Relaxed structures: I41/amd Sn(110) on Pm-3m Po(100)

4 cells of Sn(110) on 5 of Po(100), with [001] along [010]; the film is strained by +4.1% and +0.4% in the plane and −1.3% along its normal. The learned potential PET-MAD placed the film on the substrate, for up to three pairs of terminations. DFT then relaxed up to 6 Å on each side of the interface, with the rest of the substrate held and the rest of the film rigid, and the same atoms of each slab alone.

The interface (Po20Sn24), relaxed in r2SCAN+rVV10:
44
Lattice="3.3151 0 0 0 16.5755 0 0 0 36" pbc="T T F"
Po 3.304 3.278 6.565
Po 3.304 6.593 6.565
Po 3.304 9.908 6.565
Po 3.304 13.223 6.565
Po 3.304 16.538 6.565
Po 0.005 3.299 10.001
Po 0.005 6.614 10.001
Po 0.005 9.929 10.001
Po 0.005 13.244 10.001
Po 0.005 16.559 10.001
Po 0.076 0.014 13.188
Po 0.009 3.358 13.199
Po 0.099 13.232 13.169
Po 3.307 6.679 13.324
Po 0.058 9.91 13.313
Po 0.498 0.296 16.63
Po 0.084 3.453 16.602
Po 0.607 13.699 16.591
Po 1.015 10.332 17.227
Po 2.44 6.728 17.282
Sn 0.621 12.504 19.422
Sn 2.826 4.488 19.47
Sn 1.574 8.515 19.615
Sn 0.903 0.38 19.711
Sn 2.591 2.281 21.544
Sn 0.839 6.334 21.566
Sn 2.769 10.529 21.582
Sn 1.019 14.655 21.558
Sn 1.09 4.146 23.535
Sn 2.87 8.249 23.49
Sn 1.337 12.378 23.482
Sn 2.848 16.522 23.47
Sn 0.762 1.921 25.541
Sn 2.42 6.065 25.541
Sn 0.762 10.209 25.541
Sn 2.42 14.353 25.541
Sn 3.249 3.994 27.623
Sn 1.592 8.138 27.623
Sn 3.249 12.281 27.623
Sn 1.592 16.425 27.623
Sn 2.441 1.909 29.578
Sn 0.784 6.053 29.578
Sn 2.441 10.197 29.578
Sn 0.784 14.341 29.578

The strained slab of I41/amd Sn(110) alone (Sn24), relaxed in r2SCAN+rVV10:
24
Lattice="3.3151 0 0 0 16.5755 0 0 0 24" pbc="T T F"
Sn 0.656 3.391 7.035
Sn 2.329 7.531 7.036
Sn 0.665 11.677 7.034
Sn 2.325 15.82 7.036
Sn 2.354 1.554 8.896
Sn 0.714 5.698 8.897
Sn 2.363 9.842 8.895
Sn 0.71 13.985 8.896
Sn 2.167 3.814 10.956
Sn 0.507 7.96 10.954
Sn 2.168 12.102 10.955
Sn 0.51 16.247 10.953
Sn 0.783 1.923 12.985
Sn 2.441 6.067 12.985
Sn 0.783 10.211 12.985
Sn 2.441 14.355 12.985
Sn 3.271 3.996 15.067
Sn 1.613 8.14 15.067
Sn 3.271 12.284 15.067
Sn 1.613 16.428 15.067
Sn 2.462 1.912 17.022
Sn 0.805 6.056 17.022
Sn 2.462 10.199 17.022
Sn 0.805 14.343 17.022
